Relaxed structures: P63/mmc MoSe2(0001) on I-42d CuInSe2(101)

8 cells of MoSe2(0001) on 2 of CuInSe2(101), with [1-100] along [010]; the film is strained by +0.9% and −2.0% in the plane and +0.6% along its normal. The learned potential PET-MAD placed the film on the substrate, for up to three pairs of terminations. DFT then relaxed up to 6 Å on each side of the interface, with the rest of the substrate held and the rest of the film rigid, and the same atoms of each slab alone.

The interface (20 Cu, 20 In, 32 Mo and 104 Se atoms), relaxed in r2SCAN+rVV10:
176
Lattice="5.7861 0 0 0 12.9748 0 0 0 64" pbc="T T F"
Se 1.385 5.8 6.604
Se 4.278 12.288 6.604
Se 4.601 3.359 7.772
Se 1.708 9.846 7.772
In 3.33 1.174 7.98
In 0.437 7.661 7.98
In 2.916 5.156 8.547
In 0.023 11.643 8.547
Se 1.32 0.78 9.508
Se 4.214 7.267 9.508
Cu 5.642 2.715 9.829
Cu 2.749 9.202 9.829
Se 1.292 4.567 10.542
Se 4.185 11.055 10.542
Cu 2.911 0.029 11.171
Cu 0.018 6.517 11.171
Se 4.328 1.921 11.698
Se 1.435 8.408 11.698
In 2.893 3.944 12.493
In 0 10.431 12.493
Se 4.514 5.888 13.14
Se 1.621 12.376 13.14
In 0 1.345 13.788
In 2.893 7.833 13.788
Se 1.446 3.368 14.592
Se 4.34 9.855 14.592
Cu 0 5.234 15.083
Cu 2.893 11.721 15.083
Se 4.165 0.691 15.73
Se 1.272 7.178 15.73
Cu 2.893 2.635 16.377
Cu 0 9.123 16.377
Se 4.34 4.502 16.868
Se 1.446 10.989 16.868
In 0 0.037 17.672
In 2.893 6.524 17.672
Se 1.621 1.981 18.319
Se 4.514 8.469 18.319
In 0 3.926 18.967
In 2.893 10.413 18.967
Se 1.446 5.948 19.77
Se 4.34 12.435 19.77
Cu 2.893 1.327 20.261
Cu 0 7.814 20.261
Se 4.165 3.271 20.909
Se 1.272 9.759 20.909
Cu 2.893 5.216 21.556
Cu 0 11.703 21.556
Se 1.446 0.595 22.047
Se 4.34 7.082 22.047
In 0 2.617 22.851
In 2.893 9.104 22.851
Se 1.621 4.561 23.498
Se 4.514 11.049 23.498
In 2.893 0.018 24.146
In 0 6.506 24.146
Se 4.34 2.041 24.949
Se 1.446 8.528 24.949
Cu 2.893 3.907 25.44
Cu 0 10.395 25.44
Se 4.165 5.851 26.088
Se 1.272 12.339 26.088
Cu 5.784 1.298 26.716
Cu 2.932 7.821 26.713
Se 1.424 3.178 27.183
Se 4.349 9.691 27.241
In 5.77 5.179 28.029
In 2.855 11.653 28.07
Se 4.49 0.648 28.635
Se 1.516 7.213 28.572
In 2.839 2.578 29.291
In 5.699 9.128 29.42
Se 4.198 4.702 30.083
Cu 3.156 6.878 30.142
Cu 0.381 0.336 30.228
Se 1.435 11.145 30.247
Cu 0.024 3.388 30.956
Se 1.622 1.891 31.421
Se 4.377 8.318 31.432
Cu 2.898 10.074 31.752
Se 2.925 10.495 34.224
Se 0.041 12.131 34.244
Se 2.938 0.764 34.277
Se 0.006 2.398 34.286
Se 2.924 4.01 34.263
Se 0.033 5.631 34.252
Se 2.917 7.236 34.264
Se 0.062 8.884 34.275
Mo 1.008 0.767 35.923
Mo 3.888 2.389 35.942
Mo 1.006 4.016 35.928
Mo 3.904 5.631 35.926
Mo 1.007 7.254 35.93
Mo 3.908 8.871 35.901
Mo 1.012 10.51 35.921
Mo 3.913 12.117 35.915
Se 2.926 0.754 37.591
Se 0.033 2.389 37.592
Se 2.921 4.017 37.595
Se 0.033 5.635 37.592
Se 2.933 7.261 37.581
Se 0.033 8.884 37.581
Se 2.936 10.492 37.565
Se 0.036 12.122 37.586
Se 0.989 0.771 40.788
Se 3.882 2.393 40.788
Se 0.989 4.015 40.788
Se 3.882 5.637 40.788
Se 0.989 7.259 40.788
Se 3.882 8.881 40.788
Se 0.989 10.502 40.788
Se 3.882 12.124 40.788
Mo 2.909 0.771 42.453
Mo 0.016 2.393 42.453
Mo 2.909 4.015 42.453
Mo 0.016 5.637 42.453
Mo 2.909 7.259 42.453
Mo 0.016 8.88 42.453
Mo 2.909 10.502 42.453
Mo 0.016 12.124 42.453
Se 0.989 0.772 44.117
Se 3.882 2.394 44.117
Se 0.989 4.016 44.117
Se 3.882 5.637 44.117
Se 0.989 7.259 44.117
Se 3.882 8.881 44.117
Se 0.989 10.503 44.117
Se 3.882 12.125 44.117
Se 2.914 0.77 47.383
Se 0.021 2.392 47.383
Se 2.914 4.014 47.383
Se 0.021 5.636 47.383
Se 2.914 7.258 47.383
Se 0.021 8.88 47.383
Se 2.914 10.501 47.383
Se 0.021 12.123 47.383
Mo 0.994 0.77 49.047
Mo 3.887 2.392 49.047
Mo 0.994 4.013 49.047
Mo 3.887 5.635 49.047
Mo 0.994 7.257 49.047
Mo 3.887 8.879 49.047
Mo 0.994 10.501 49.047
Mo 3.887 12.123 49.047
Se 2.913 0.769 50.712
Se 0.021 2.391 50.712
Se 2.913 4.013 50.712
Se 0.021 5.635 50.712
Se 2.913 7.257 50.712
Se 0.021 8.879 50.712
Se 2.913 10.5 50.712
Se 0.021 12.122 50.712
Se 1.005 0.77 54.007
Se 3.898 2.392 54.007
Se 1.005 4.014 54.007
Se 3.898 5.636 54.007
Se 1.005 7.258 54.007
Se 3.898 8.88 54.007
Se 1.005 10.502 54.007
Se 3.898 12.123 54.007
Mo 2.923 0.771 55.661
Mo 0.03 2.393 55.661
Mo 2.923 4.014 55.661
Mo 0.03 5.636 55.661
Mo 2.923 7.258 55.661
Mo 0.03 8.88 55.661
Mo 2.923 10.502 55.661
Mo 0.03 12.124 55.661
Se 1.004 0.772 57.322
Se 3.897 2.394 57.322
Se 1.004 4.016 57.322
Se 3.897 5.638 57.322
Se 1.004 7.259 57.322
Se 3.897 8.881 57.322
Se 1.004 10.503 57.322
Se 3.897 12.125 57.322

The strained slab of P63/mmc MoSe2(0001) alone (32 Mo and 64 Se atoms), relaxed in r2SCAN+rVV10:
96
Lattice="5.7861 0 0 0 12.9748 0 0 0 38.4" pbc="T T F"
Se 2.938 0.783 7.641
Se 0.045 2.404 7.641
Se 2.938 4.026 7.641
Se 0.044 5.647 7.641
Se 2.937 7.269 7.642
Se 0.044 8.891 7.641
Se 2.937 10.513 7.642
Se 0.044 12.136 7.641
Mo 1.019 0.782 9.303
Mo 3.912 2.404 9.303
Mo 1.019 4.026 9.303
Mo 3.912 5.648 9.303
Mo 1.018 7.27 9.303
Mo 3.912 8.891 9.303
Mo 1.018 10.513 9.303
Mo 3.912 12.135 9.303
Se 2.938 0.783 10.966
Se 0.045 2.404 10.966
Se 2.938 4.026 10.966
Se 0.045 5.647 10.966
Se 2.937 7.269 10.966
Se 0.045 8.891 10.966
Se 2.937 10.514 10.966
Se 0.045 12.136 10.966
Se 1.036 0.78 14.238
Se 3.929 2.402 14.238
Se 1.036 4.024 14.238
Se 3.929 5.645 14.238
Se 1.036 7.267 14.238
Se 3.929 8.889 14.238
Se 1.036 10.511 14.238
Se 3.929 12.133 14.238
Mo 2.957 0.78 15.903
Mo 0.064 2.402 15.903
Mo 2.957 4.024 15.903
Mo 0.064 5.645 15.903
Mo 2.957 7.267 15.903
Mo 0.064 8.889 15.903
Mo 2.957 10.511 15.903
Mo 0.064 12.133 15.903
Se 1.037 0.78 17.568
Se 3.93 2.402 17.568
Se 1.037 4.024 17.568
Se 3.93 5.646 17.568
Se 1.037 7.268 17.568
Se 3.93 8.89 17.568
Se 1.037 10.511 17.568
Se 3.93 12.133 17.568
Se 2.962 0.779 20.834
Se 0.069 2.401 20.834
Se 2.962 4.023 20.834
Se 0.069 5.644 20.834
Se 2.962 7.266 20.834
Se 0.069 8.888 20.834
Se 2.962 10.51 20.834
Se 0.069 12.132 20.834
Mo 1.042 0.778 22.497
Mo 3.935 2.4 22.497
Mo 1.042 4.022 22.497
Mo 3.935 5.644 22.497
Mo 1.042 7.266 22.497
Mo 3.935 8.888 22.497
Mo 1.042 10.509 22.497
Mo 3.935 12.131 22.497
Se 2.961 0.778 24.162
Se 0.068 2.4 24.162
Se 2.961 4.022 24.162
Se 0.068 5.644 24.162
Se 2.961 7.265 24.162
Se 0.068 8.887 24.162
Se 2.961 10.509 24.162
Se 0.068 12.131 24.162
Se 1.053 0.779 27.457
Se 3.946 2.401 27.457
Se 1.053 4.023 27.457
Se 3.946 5.645 27.457
Se 1.053 7.267 27.457
Se 3.946 8.888 27.457
Se 1.053 10.51 27.457
Se 3.946 12.132 27.457
Mo 2.971 0.779 29.111
Mo 0.078 2.401 29.111
Mo 2.971 4.023 29.111
Mo 0.078 5.645 29.111
Mo 2.971 7.267 29.111
Mo 0.078 8.889 29.111
Mo 2.971 10.511 29.111
Mo 0.078 12.132 29.111
Se 1.052 0.781 30.772
Se 3.945 2.402 30.772
Se 1.052 4.024 30.772
Se 3.945 5.646 30.772
Se 1.052 7.268 30.772
Se 3.945 8.89 30.772
Se 1.052 10.512 30.772
Se 3.945 12.134 30.772

The interface (20 Cu, 20 In, 32 Mo and 104 Se atoms), relaxed in r2SCAN+rVV10:
176
Lattice="5.7861 0 0 0 12.9748 0 0 0 64.8" pbc="T T F"
Se 1.609 2.059 6.867
Se 4.502 8.546 6.867
Cu 0.001 0.68 7.641
Cu 2.894 7.167 7.641
Cu 0.295 3.376 8.236
Cu 3.188 9.863 8.236
Se 1.304 5.729 8.415
Se 4.197 12.217 8.415
In 2.775 1.387 9.059
In 5.669 7.874 9.059
Se 4.431 3.284 9.874
Se 1.538 9.772 9.874
In 2.871 5.309 10.463
In 5.764 11.796 10.463
Se 1.455 0.802 11.265
Se 4.348 7.289 11.265
Cu 0 2.654 11.757
Cu 2.893 9.141 11.757
Se 1.272 4.598 12.405
Se 4.165 11.085 12.405
Cu 2.893 0.055 13.052
Cu 0 6.542 13.052
Se 4.34 1.922 13.543
Se 1.446 8.409 13.543
In 2.893 3.944 14.347
In 0 10.431 14.347
Se 4.514 5.888 14.994
Se 1.621 12.376 14.994
In 0 1.345 15.641
In 2.893 7.833 15.641
Se 1.446 3.368 16.445
Se 4.34 9.855 16.445
Cu 0 5.234 16.936
Cu 2.893 11.721 16.936
Se 4.165 0.691 17.584
Se 1.272 7.178 17.584
Cu 2.893 2.635 18.231
Cu 0 9.123 18.231
Se 4.34 4.502 18.722
Se 1.446 10.989 18.722
In 0 0.037 19.526
In 2.893 6.524 19.526
Se 1.621 1.981 20.173
Se 4.514 8.469 20.173
In 0 3.926 20.82
In 2.893 10.413 20.82
Se 1.446 5.948 21.624
Se 4.34 12.435 21.624
Cu 2.893 1.327 22.115
Cu 0 7.814 22.115
Se 4.165 3.271 22.762
Se 1.272 9.759 22.762
Cu 2.893 5.216 23.41
Cu 0 11.703 23.41
Se 1.446 0.595 23.901
Se 4.34 7.082 23.901
In 0 2.617 24.704
In 2.893 9.104 24.704
Se 1.621 4.561 25.352
Se 4.514 11.049 25.352
In 2.893 0.018 25.999
In 0 6.506 25.999
Se 4.329 2.035 26.805
Se 1.433 8.526 26.803
Cu 2.889 3.917 27.322
Cu 5.779 10.408 27.324
Se 4.177 5.865 27.936
Se 1.283 12.355 27.933
Cu 5.636 1.208 28.678
Cu 2.745 7.695 28.667
Se 1.303 3.159 28.978
Se 4.199 9.64 28.981
In 0.036 5.291 29.914
In 2.927 11.773 29.908
In 3.287 2.754 30.532
In 0.39 9.236 30.547
Se 4.596 0.591 30.741
Se 1.713 7.082 30.736
Se 4.25 4.67 31.823
Se 1.296 11.206 31.787
Se 2.794 0.661 34.792
Se 5.687 2.284 34.789
Se 2.787 3.9 34.809
Se 5.705 5.539 34.806
Se 2.805 7.151 34.795
Se 5.697 8.776 34.797
Se 2.819 10.39 34.815
Se 5.684 12.021 34.813
Mo 4.712 0.669 36.464
Mo 1.816 2.28 36.464
Mo 4.72 3.909 36.452
Mo 1.831 5.532 36.466
Mo 4.72 7.153 36.463
Mo 1.832 8.771 36.462
Mo 4.725 10.395 36.474
Mo 1.827 12.014 36.461
Se 2.794 0.662 38.124
Se 5.686 2.29 38.123
Se 2.801 3.904 38.121
Se 5.693 5.528 38.122
Se 2.805 7.152 38.127
Se 5.7 8.77 38.127
Se 2.801 10.394 38.129
Se 5.694 12.023 38.128
Se 4.737 0.663 41.327
Se 1.844 2.285 41.327
Se 4.737 3.907 41.327
Se 1.844 5.529 41.327
Se 4.737 7.151 41.327
Se 1.844 8.773 41.327
Se 4.737 10.394 41.327
Se 1.844 12.016 41.327
Mo 2.817 0.663 42.991
Mo 5.71 2.285 42.991
Mo 2.817 3.907 42.991
Mo 5.71 5.529 42.991
Mo 2.817 7.151 42.991
Mo 5.71 8.773 42.991
Mo 2.817 10.394 42.991
Mo 5.71 12.016 42.991
Se 4.736 0.664 44.656
Se 1.843 2.286 44.656
Se 4.736 3.908 44.656
Se 1.843 5.529 44.656
Se 4.736 7.151 44.656
Se 1.843 8.773 44.656
Se 4.736 10.395 44.656
Se 1.843 12.017 44.656
Se 2.811 0.662 47.922
Se 5.704 2.284 47.922
Se 2.811 3.906 47.922
Se 5.704 5.528 47.922
Se 2.811 7.15 47.922
Se 5.704 8.771 47.922
Se 2.811 10.393 47.922
Se 5.704 12.015 47.922
Mo 4.731 0.662 49.586
Mo 1.838 2.284 49.586
Mo 4.731 3.906 49.586
Mo 1.838 5.527 49.586
Mo 4.731 7.149 49.586
Mo 1.838 8.771 49.586
Mo 4.731 10.393 49.586
Mo 1.838 12.015 49.586
Se 2.812 0.661 51.251
Se 5.705 2.283 51.251
Se 2.812 3.905 51.251
Se 5.705 5.527 51.251
Se 2.812 7.149 51.251
Se 5.705 8.771 51.251
Se 2.812 10.392 51.251
Se 5.705 12.014 51.251
Se 4.72 0.663 54.545
Se 1.827 2.284 54.545
Se 4.72 3.906 54.545
Se 1.827 5.528 54.545
Se 4.72 7.15 54.545
Se 1.827 8.772 54.545
Se 4.72 10.394 54.545
Se 1.827 12.015 54.545
Mo 2.802 0.663 56.2
Mo 5.695 2.285 56.2
Mo 2.802 3.907 56.2
Mo 5.695 5.528 56.2
Mo 2.802 7.15 56.2
Mo 5.695 8.772 56.2
Mo 2.802 10.394 56.2
Mo 5.695 12.016 56.2
Se 4.721 0.664 57.86
Se 1.828 2.286 57.86
Se 4.721 3.908 57.86
Se 1.828 5.53 57.86
Se 4.721 7.151 57.86
Se 1.828 8.773 57.86
Se 4.721 10.395 57.86
Se 1.828 12.017 57.86
